Relaxed surfaces of SrCdGeS4 (Ama2)

Miller indices refer to the conventional cell with roughly a = 10.3 Å, b = 10.2 Å, c = 6.4 Å. A slab's termination, or an adsorbate's site, needn't be the most stable one. Unless it was free, the lattice is the bulk crystal's, which may come from another functional.

A (110) slab (6 Cd, 6 Ge, 24 S and 6 Sr atoms), relaxed in r2SCAN+rVV10:
42
Lattice="6.4479 0 0 0 14.5235 0 0 0 25.4704" pbc="T T F"
S 2.254 13.316 7.704
S 5.115 1.256 7.778
S 4.207 8.43 7.809
S 1.583 5.842 7.905
Cd 6.264 7.457 8.826
Ge 3.557 0.16 8.879
Ge 2.998 7.067 9.1
Cd 0.363 14.247 9.136
Sr 0.037 3.526 9.189
Sr 3.221 10.915 9.327
S 2.131 1.403 10.108
S 4.553 5.926 10.265
S 1.684 8.415 10.328
S 4.722 13.354 10.277
S 5.098 9.822 11.438
S 1.672 12.241 11.502
S 5.212 2.287 11.622
S 1.173 4.914 11.558
Cd 3.435 4.065 12.155
Ge 0.082 11.156 12.536
Sr 3.297 0.073 12.735
Sr 6.301 7.334 12.735
Ge 0.082 3.513 12.934
Cd 3.435 10.604 13.315
S 5.212 12.382 13.848
S 1.173 9.754 13.912
S 1.672 2.428 13.969
S 5.098 4.847 14.033
S 1.684 6.254 15.143
S 4.722 1.314 15.193
S 4.553 8.742 15.205
S 2.131 13.265 15.363
Sr 3.221 3.754 16.144
Cd 0.363 0.422 16.334
Sr 0.037 11.143 16.281
Ge 2.998 7.602 16.371
Cd 6.264 7.212 16.644
Ge 3.557 14.509 16.592
S 1.583 8.826 17.565
S 4.207 6.238 17.661
S 5.115 13.413 17.693
S 2.254 1.353 17.767

A (100) slab (8 Cd, 8 Ge, 32 S and 8 Sr atoms), relaxed in r2SCAN+rVV10:
56
Lattice="6.4479 0 0 0 10.2182 0 0 0 36.0418" pbc="T T F"
Sr 6.244 0.158 8.292
S 5.25 7.573 8.445
S 1.832 2.231 8.49
S 4.402 4.108 10.074
Cd 0.348 3.597 10.248
S 1.653 5.856 10.164
Ge 3.196 2.254 10.268
Ge 0.082 7.365 10.264
Cd 3.498 8.151 10.251
S 1.289 9.256 10.388
S 4.552 0.541 10.519
S 1.831 2.455 12.021
S 5.178 7.387 12.031
Sr 3.236 5.094 12.792
Sr 6.414 0.018 12.91
S 5.139 2.781 13.683
S 1.925 7.883 13.674
Ge 0.055 2.903 15.443
S 1.582 4.473 15.421
S 4.444 6.083 15.417
Cd 0.345 6.816 15.443
Ge 3.277 7.996 15.438
S 1.221 0.987 15.45
Cd 3.563 1.737 15.461
S 4.781 9.589 15.459
S 5.162 2.79 17.217
S 1.927 7.881 17.208
Sr 3.21 5.113 18.011
Sr 6.434 10.214 18.031
S 1.938 2.319 18.824
S 5.151 7.446 18.834
S 4.806 0.636 20.62
Ge 3.279 2.206 20.599
Cd 0.339 3.372 20.581
S 4.445 4.123 20.592
S 1.557 5.738 20.583
Ge 0.053 7.332 20.604
Cd 3.569 8.511 20.599
S 1.22 9.244 20.624
S 1.916 2.328 22.359
S 5.149 7.444 22.368
Sr 3.19 5.092 23.132
Sr 0.012 0.015 23.25
S 5.055 2.654 24.02
S 1.954 7.941 24.01
S 1.328 4.568 25.523
S 4.513 6.071 25.654
Cd 3.572 1.512 25.794
Ge 6.42 2.855 25.773
Cd 0.274 7.176 25.791
Ge 3.306 7.962 25.777
S 4.877 9.472 25.878
S 1.178 1.001 25.968
S 5.056 2.878 27.552
S 2.026 7.754 27.597
Sr 3.02 4.951 27.75

A (110) slab (10 Cd, 10 Ge, 40 S and 10 Sr atoms), relaxed in r2SCAN+rVV10 with the first 26 atoms held:
70
Lattice="6.4479 0 0 0 14.5235 0 0 0 32.7318" pbc="T T F"
Ge 0.038 3.463 12.978
Cd 3.547 10.383 13.324
S 5.133 12.381 13.818
S 1.205 9.858 13.854
S 1.553 2.348 14.104
S 5.133 4.8 14.14
S 1.909 6.274 14.961
S 4.777 8.726 14.997
S 4.429 1.217 15.247
S 1.909 13.217 15.283
Cd 0.323 0.692 15.777
Ge 3.262 7.611 16.123
Sr 3.187 3.74 16.366
Sr 6.411 11.002 16.366
Ge 3.262 14.392 16.609
Cd 0.323 6.788 16.954
S 1.909 8.786 17.449
S 4.429 6.263 17.485
S 4.777 13.277 17.735
S 1.909 1.206 17.77
S 5.133 2.679 18.592
S 1.553 5.131 18.628
S 5.133 9.622 18.914
S 1.205 12.145 18.878
Cd 3.547 11.621 19.408
Ge 0.038 4.016 19.754
S 2.244 13.336 7.653
S 5.124 1.26 7.767
S 4.232 8.413 7.819
S 1.603 5.827 7.952
Ge 3.54 0.178 8.835
Cd 6.305 7.486 8.833
Ge 3.025 7.064 9.12
Sr 0.04 3.486 9.21
Cd 0.368 14.206 9.156
Sr 3.208 10.945 9.319
S 2.121 1.423 10.078
S 4.679 13.375 10.249
S 4.593 5.94 10.293
S 1.721 8.411 10.349
S 5.149 9.833 11.364
S 1.548 12.347 11.36
S 1.183 4.83 11.617
S 5.135 2.297 11.66
Cd 3.529 4.269 12.158
Ge 0.064 11.231 12.489
Sr 3.214 0.019 12.677
Sr 6.394 7.341 12.763
Sr 6.394 0.138 19.968
Sr 3.214 7.461 20.055
Ge 0.064 10.772 20.243
Cd 3.529 3.211 20.574
S 1.183 2.65 21.115
S 5.135 5.183 21.072
S 1.548 9.656 21.372
S 5.149 12.17 21.368
S 4.593 1.54 22.439
S 1.721 13.592 22.383
S 4.679 8.629 22.483
S 2.121 6.057 22.654
Sr 3.208 11.059 23.413
Sr 0.04 3.993 23.522
Ge 3.025 0.415 23.612
Cd 0.368 7.798 23.576
Ge 3.54 7.302 23.897
Cd 6.305 14.517 23.899
S 1.603 1.653 24.78
S 4.232 13.59 24.913
S 5.124 6.219 24.965
S 2.244 8.667 25.079
